Relaxed point defects in Hf11N12 (P-1)

Each is one defect in a periodic cell, named by the atoms that it adds and removes. Nearby atoms may have rearranged, and its site needn't be the most stable one. Unless it was free, the lattice is the bulk crystal's, which may come from another functional.

O in place of one N atom (Hf44N47O), relaxed in r2SCAN:
92
Lattice="-1.597 7.9455 -6.7737 7.9668 1.5816 -6.7744 -0.0093 -3.2031 -13.5479" pbc="T T T"
N 6.361 6.328 -24.812
N 4.761 4.728 -22.604
Hf 6.385 3.169 -22.514
Hf 6.379 6.304 -22.508
N 6.441 0.02 -20.3
Hf 4.765 1.42 -20.318
N 3.257 3.104 -20.324
N 6.29 3.108 -20.346
Hf 4.767 4.746 -20.318
N 3.248 6.38 -20.299
N 6.286 6.377 -20.315
Hf 0.009 3.189 -18.164
Hf 6.39 3.187 -18.208
Hf 3.203 -0.059 -18.133
Hf 6.348 -0.044 -18.123
Hf 3.152 3.185 -18.132
Hf 3.161 6.318 -18.129
Hf 6.388 6.304 -18.126
N 4.776 -1.614 -17.96
N 1.582 1.565 -18.042
N 4.78 1.579 -18.043
N 1.585 4.749 -17.96
N 4.778 4.74 -18.029
N -0.021 3.153 -15.906
O 6.366 3.156 -15.933
N -0.016 -0.031 -15.82
N 3.176 -0.022 -15.824
N 6.366 -0.018 -15.822
N 3.188 3.166 -15.831
N -0.012 6.349 -15.823
N 3.18 6.329 -15.819
N 6.366 6.333 -15.826
Hf 1.619 -1.632 -15.734
Hf 4.756 -1.646 -15.703
Hf 4.734 1.527 -15.746
Hf 1.557 1.606 -15.743
Hf 1.542 4.715 -15.702
Hf 4.744 4.779 -15.731
Hf 4.757 7.964 -15.741
Hf 6.371 0.116 -13.551
N 1.663 1.526 -13.552
N 4.707 1.534 -13.579
Hf 3.178 3.159 -13.551
N 4.853 7.894 -13.55
N 1.508 -1.569 -13.544
Hf 3.18 -0.153 -13.542
Hf 0.001 0.113 -13.548
N 1.662 4.799 -13.522
N 4.703 4.791 -13.548
Hf -0.016 6.208 -13.542
Hf 6.368 6.21 -13.549
Hf 3.188 6.481 -13.545
Hf 6.369 9.526 -13.546
Hf 1.612 -1.636 -11.36
Hf 1.56 1.598 -11.358
Hf 4.801 1.606 -11.395
Hf 1.57 4.741 -11.357
Hf 4.8 4.727 -11.355
Hf 1.614 7.973 -11.39
Hf 4.751 7.963 -11.362
N -0.014 -0.015 -11.262
N 3.184 -0.011 -11.275
N 6.371 -0.018 -11.271
N 3.181 3.166 -11.265
N 3.179 6.345 -11.27
N -0.003 6.352 -11.274
N 6.373 6.355 -11.274
N -0.013 3.158 -11.175
N 6.373 3.17 -11.187
N 1.58 1.57 -9.058
N 4.781 1.576 -9.133
N 1.587 7.938 -9.137
Hf 0.023 -0.038 -8.965
Hf 3.221 0.007 -8.97
Hf 3.211 3.136 -8.961
N 1.587 4.752 -9.044
N 4.783 4.761 -9.048
Hf 0.005 6.369 -8.969
Hf 3.147 6.374 -8.968
Hf 6.345 3.13 -8.936
Hf 0.028 3.196 -8.928
N 3.108 -0.059 -6.796
N 0.068 -0.047 -6.785
Hf 1.593 1.583 -6.776
N 0.065 3.21 -6.753
N 3.107 3.216 -6.772
Hf 1.591 4.9 -6.77
N -0.077 6.31 -6.795
Hf -0.026 0.018 -4.591
Hf -0.021 3.156 -4.579
N 1.592 1.585 -4.493
N 0.005 0.008 -2.282

F in place of one N atom (FHf44N47), relaxed in r2SCAN:
92
Lattice="-1.597 7.9455 -6.7737 7.9668 1.5816 -6.7744 -0.0093 -3.2031 -13.5479" pbc="T T T"
Hf 6.36 6.322 -27.09
N 6.364 6.328 -24.809
N 4.761 4.723 -22.601
Hf 6.392 3.167 -22.511
Hf 6.375 6.297 -22.502
N 6.296 3.117 -20.355
N 6.446 0.021 -20.302
Hf 4.767 1.419 -20.312
N 3.263 3.108 -20.321
Hf 4.759 4.756 -20.314
N 3.245 6.378 -20.303
N 6.287 6.372 -20.31
Hf 6.395 3.185 -18.278
Hf 0.012 3.189 -18.167
Hf 3.208 -0.058 -18.144
Hf 6.35 -0.037 -18.121
Hf 3.157 3.187 -18.128
Hf 3.161 6.322 -18.138
Hf 6.388 6.303 -18.12
N 4.779 -1.613 -17.957
N 1.585 1.565 -18.036
N 4.79 1.587 -18.029
N 1.587 4.748 -17.956
N 4.787 4.732 -18.017
N -0.025 3.15 -15.905
N -0.019 -0.034 -15.823
N 3.157 -0.04 -15.824
N 6.371 -0.01 -15.821
N 3.2 3.172 -15.827
F 6.378 3.168 -15.848
N 0.008 6.335 -15.821
N 3.165 6.346 -15.818
N 6.364 6.327 -15.822
Hf 1.622 -1.627 -15.732
Hf 4.762 -1.647 -15.702
Hf 4.663 1.455 -15.749
Hf 1.552 1.608 -15.741
Hf 1.521 4.709 -15.699
Hf 4.663 4.863 -15.729
Hf 4.766 7.976 -15.738
Hf 6.373 0.117 -13.555
N 1.663 1.527 -13.551
N 4.711 1.538 -13.587
Hf 3.178 3.156 -13.553
N 4.706 4.793 -13.554
Hf 6.373 6.214 -13.554
N 1.514 -1.579 -13.548
Hf 3.182 -0.153 -13.533
Hf 0.012 0.104 -13.543
N 1.666 4.796 -13.521
Hf -0.019 6.203 -13.532
Hf 3.192 6.488 -13.535
N 4.853 7.901 -13.548
Hf 1.616 -1.633 -11.371
Hf 1.556 1.597 -11.356
Hf 4.806 1.606 -11.402
Hf 1.577 4.75 -11.364
Hf 4.801 4.732 -11.361
Hf 1.619 7.974 -11.392
Hf 4.754 7.963 -11.364
N -0.015 -0.011 -11.25
N 3.186 -0.006 -11.269
N 6.373 -0.016 -11.27
N 3.185 3.168 -11.266
N 3.182 6.348 -11.265
N 0.001 6.353 -11.267
N 6.374 6.357 -11.274
N -0.024 3.147 -11.155
N 6.376 3.171 -11.187
N 1.576 1.57 -9.056
N 4.789 1.583 -9.133
N 1.589 7.941 -9.14
Hf 0.106 -0.121 -8.966
Hf 3.246 0.018 -8.967
Hf 3.225 3.139 -8.96
N 1.614 4.775 -9.043
N 4.792 4.764 -9.048
Hf 0.005 6.374 -8.964
Hf 3.146 6.373 -8.966
Hf 6.344 3.132 -8.939
Hf 0.109 3.279 -8.925
N 3.106 -0.055 -6.795
N 0.071 -0.044 -6.792
Hf 1.597 1.586 -6.779
N 0.067 3.21 -6.758
N 3.113 3.213 -6.776
Hf 1.594 4.906 -6.762
N -0.075 6.318 -6.791
Hf -0.023 0.015 -4.599
Hf -0.019 3.157 -4.585
N 1.594 1.585 -4.499
N 0.01 0.018 -2.281

B in place of one N atom (BHf44N47), relaxed in r2SCAN:
92
Lattice="-1.597 7.9455 -6.7737 7.9668 1.5816 -6.7744 -0.0093 -3.2031 -13.5479" pbc="T T T"
B 6.363 6.33 -24.828
N 4.757 4.723 -22.58
Hf 6.391 6.296 -22.559
Hf 6.381 3.177 -22.527
N 6.431 0.042 -20.32
Hf 4.766 1.427 -20.319
N 3.26 3.101 -20.33
N 6.291 3.103 -20.348
Hf 4.772 4.747 -20.313
N 3.248 6.387 -20.299
N 6.273 6.399 -20.297
Hf 0.011 3.188 -18.157
Hf 6.381 3.196 -18.159
Hf 3.212 -0.067 -18.13
Hf 6.351 -0.047 -18.111
N 4.754 1.586 -18.056
Hf 3.144 3.191 -18.127
Hf 3.168 6.322 -18.118
Hf 6.395 6.301 -18.105
N 4.747 -1.619 -17.956
N 1.604 1.542 -18.049
N 4.769 4.749 -18.036
N 1.616 4.759 -17.953
N 0.005 3.134 -15.876
N 6.363 3.153 -15.901
N -0.011 -0.029 -15.815
N 3.18 -0.027 -15.813
N 6.347 -0.01 -15.793
Hf 1.562 1.605 -15.75
Hf 4.784 1.594 -15.754
N 3.179 3.157 -15.83
N 3.179 6.343 -15.803
N 6.365 6.341 -15.817
N 0.008 6.353 -15.794
Hf 4.748 7.974 -15.755
Hf 4.757 -1.651 -15.707
Hf 1.613 -1.648 -15.75
Hf 1.56 4.699 -15.71
Hf 4.797 4.717 -15.743
N 1.512 -1.541 -13.567
N 1.667 1.518 -13.553
N 4.701 1.515 -13.575
N 4.847 7.866 -13.574
Hf 3.181 -0.152 -13.541
Hf -0.005 0.114 -13.548
Hf 6.374 0.113 -13.548
Hf 3.176 3.162 -13.542
N 1.659 4.81 -13.531
N 4.694 4.805 -13.544
Hf -0.016 6.202 -13.541
Hf 6.368 6.211 -13.549
Hf 3.182 6.476 -13.545
Hf 1.568 1.61 -11.355
Hf 4.8 1.624 -11.389
Hf 4.796 4.718 -11.35
Hf 1.606 7.974 -11.387
Hf 1.611 -1.642 -11.341
N -0.007 0.011 -11.28
N 3.202 0.006 -11.281
N 6.368 -0.016 -11.273
N 3.182 3.168 -11.262
Hf 1.564 4.722 -11.346
N 3.163 6.327 -11.277
N 6.373 6.322 -11.286
N -0.004 6.351 -11.286
Hf 4.756 7.967 -11.346
N -0.009 3.164 -11.19
N 6.379 3.177 -11.193
N 1.587 1.574 -9.058
N 4.775 1.574 -9.132
N 1.587 7.933 -9.133
Hf -0.035 0.021 -8.975
Hf 3.198 0.013 -8.979
Hf 3.209 3.139 -8.97
N 1.583 4.754 -9.037
N 4.781 4.764 -9.043
Hf 0.01 6.367 -8.986
Hf 3.153 6.384 -8.972
Hf -0.024 3.127 -8.931
Hf 6.352 3.136 -8.944
N 0.08 -0.061 -6.786
N 3.108 -0.07 -6.798
Hf 1.591 1.58 -6.774
N 0.068 3.22 -6.751
N 3.102 3.223 -6.773
Hf 1.591 4.897 -6.772
N -0.072 6.287 -6.813
Hf -0.031 0.02 -4.591
Hf -0.012 3.152 -4.574
N 1.597 1.586 -4.489
N 0.001 -0.004 -2.295
Hf -0.001 0.004 -0.004

C in place of one N atom (CHf44N47), relaxed in r2SCAN:
92
Lattice="-1.597 7.9455 -6.7737 7.9668 1.5816 -6.7744 -0.0093 -3.2031 -13.5479" pbc="T T T"
C 6.362 6.329 -24.825
N 4.763 4.731 -22.593
Hf 6.39 6.3 -22.559
Hf 6.38 3.17 -22.523
Hf 7.956 -1.62 -20.314
N 6.435 0.031 -20.308
Hf 4.767 1.426 -20.318
N 3.259 3.103 -20.328
N 6.29 3.102 -20.346
Hf 4.773 4.747 -20.316
N 3.25 6.385 -20.298
N 6.277 6.392 -20.311
Hf 0 3.198 -18.157
Hf 6.384 3.193 -18.161
Hf 3.209 -0.064 -18.126
Hf 6.361 -0.057 -18.115
N 4.764 1.578 -18.055
Hf 3.146 3.187 -18.13
Hf 3.164 6.322 -18.119
Hf 6.394 6.302 -18.115
N 4.763 -1.617 -17.96
N 1.593 1.552 -18.049
N 4.769 4.748 -18.037
N 1.599 4.755 -17.958
N -0.004 3.143 -15.893
N 6.363 3.153 -15.903
N -0.012 -0.029 -15.816
N 3.179 -0.025 -15.818
N 6.356 -0.019 -15.805
Hf 4.785 1.591 -15.752
N 3.178 3.157 -15.831
N -0.002 6.347 -15.808
N 3.178 6.34 -15.809
N 6.366 6.343 -15.819
Hf 4.748 7.97 -15.751
Hf 4.752 -1.651 -15.706
Hf 1.611 -1.645 -15.745
Hf 1.56 1.603 -15.747
Hf 1.565 4.708 -15.708
Hf 4.798 4.72 -15.742
N 1.508 -1.553 -13.555
N 1.666 1.521 -13.552
N 4.7 1.517 -13.574
N 4.852 7.877 -13.562
Hf 3.179 -0.155 -13.542
Hf -0.005 0.116 -13.549
Hf 6.373 0.114 -13.548
Hf 3.178 3.162 -13.545
N 1.66 4.807 -13.528
N 4.694 4.804 -13.544
Hf -0.015 6.202 -13.542
Hf 6.368 6.208 -13.549
Hf 3.183 6.48 -13.546
Hf 1.566 1.606 -11.357
Hf 4.799 1.618 -11.389
Hf 4.797 4.721 -11.35
Hf 1.609 7.972 -11.387
Hf 4.765 7.977 -11.352
Hf 1.6 -1.651 -11.346
N -0.006 -0.005 -11.275
N 3.192 -0.003 -11.28
N 6.368 -0.018 -11.274
N 3.182 3.167 -11.263
Hf 1.567 4.729 -11.347
N 3.173 6.337 -11.274
N 6.373 6.338 -11.282
N -0.004 6.352 -11.283
N -0.006 3.165 -11.19
N 6.377 3.175 -11.191
N 1.589 1.575 -9.057
N 4.775 1.574 -9.133
N 1.586 7.935 -9.132
Hf -0.034 0.023 -8.972
Hf 3.199 0.01 -8.977
Hf 3.209 3.14 -8.968
N 1.585 4.755 -9.039
N 4.78 4.762 -9.044
Hf 0.01 6.369 -8.982
Hf 3.155 6.385 -8.972
Hf -0.025 3.132 -8.932
Hf 6.353 3.135 -8.939
N 0.078 -0.059 -6.784
N 3.108 -0.066 -6.799
Hf 1.591 1.58 -6.773
N 3.103 3.223 -6.77
Hf 1.592 4.9 -6.773
N -0.076 6.295 -6.804
N 0.07 3.222 -6.75
Hf -0.031 0.02 -4.589
Hf -0.014 3.154 -4.573
N 1.595 1.586 -4.49
N 0 -0.004 -2.289

As in place of one N atom (AsHf44N47), relaxed in r2SCAN:
92
Lattice="-1.597 7.9455 -6.7737 7.9668 1.5816 -6.7744 -0.0093 -3.2031 -13.5479" pbc="T T T"
N 6.364 6.321 -24.822
N 4.779 4.735 -22.598
Hf 6.38 3.16 -22.518
Hf 6.388 6.278 -22.517
N 6.437 0.022 -20.297
Hf 4.774 1.429 -20.308
N 3.276 3.112 -20.32
N 6.291 3.101 -20.327
Hf 4.782 4.738 -20.305
N 3.257 6.38 -20.307
N 6.279 6.38 -20.314
Hf 0.008 3.189 -18.173
Hf 3.195 -0.075 -18.143
Hf 6.346 -0.058 -18.112
N 1.578 1.56 -18.053
N 4.762 1.55 -18.067
Hf 3.144 3.184 -18.119
Hf 6.389 3.184 -18.105
N 4.762 4.756 -18.053
Hf 3.153 6.323 -18.136
Hf 6.398 6.3 -18.115
N 4.774 -1.625 -17.972
N 1.585 4.744 -17.978
N -0.019 3.142 -15.913
N 3.118 -0.086 -15.826
N 6.366 -0.082 -15.831
N -0.027 -0.037 -15.814
Hf 4.646 1.447 -15.804
N 3.135 3.145 -15.843
Hf 4.658 4.854 -15.792
N 0.038 6.294 -15.826
N 3.131 6.386 -15.825
N 6.365 6.397 -15.836
Hf 4.75 7.992 -15.752
Hf 4.746 -1.677 -15.714
Hf 1.591 -1.649 -15.747
Hf 1.529 1.593 -15.747
Hf 1.542 4.7 -15.713
As 6.361 3.152 -15.302
N 1.491 -1.574 -13.55
Hf 6.371 0.116 -13.584
N 1.655 1.518 -13.553
N 4.641 1.46 -13.558
Hf 3.171 3.158 -13.568
Hf 6.366 6.212 -13.574
N 4.856 7.891 -13.556
Hf 3.162 -0.175 -13.548
Hf -0.012 0.115 -13.527
N 1.668 4.798 -13.529
N 4.644 4.856 -13.524
Hf -0.004 6.193 -13.546
Hf 3.177 6.498 -13.549
Hf 1.615 -1.656 -11.361
Hf 1.563 1.612 -11.352
Hf 4.794 1.613 -11.406
Hf 1.586 4.748 -11.357
Hf 4.801 4.73 -11.363
Hf 1.61 7.978 -11.395
Hf 4.755 7.969 -11.363
N 0.004 -0.03 -11.288
N 3.18 -0.011 -11.292
N 6.365 -0.011 -11.301
N 3.193 3.173 -11.284
N 0 6.355 -11.284
N 3.191 6.36 -11.284
N 6.373 6.352 -11.294
N 0.005 3.179 -11.205
N 6.372 3.172 -11.213
N 1.635 1.591 -9.07
N 4.778 1.584 -9.148
N 1.646 4.817 -9.056
N 1.586 7.938 -9.137
Hf 0.115 -0.109 -9.025
Hf 3.218 0.023 -8.979
Hf 3.238 3.15 -8.972
Hf 0.124 3.276 -8.96
N 4.792 4.774 -9.049
Hf 0.016 6.395 -8.977
Hf 3.17 6.389 -8.973
Hf 6.352 3.145 -8.942
N 0.129 -0.112 -6.755
N 3.107 -0.05 -6.802
Hf 1.599 1.584 -6.79
Hf 7.956 1.582 -6.782
N 3.114 3.223 -6.78
Hf 1.606 4.923 -6.775
N -0.083 6.312 -6.799
N 0.121 3.275 -6.737
Hf -0.028 0.02 -4.595
Hf -0.015 3.158 -4.589
N 1.578 1.578 -4.509
N -0.011 -0.002 -2.292
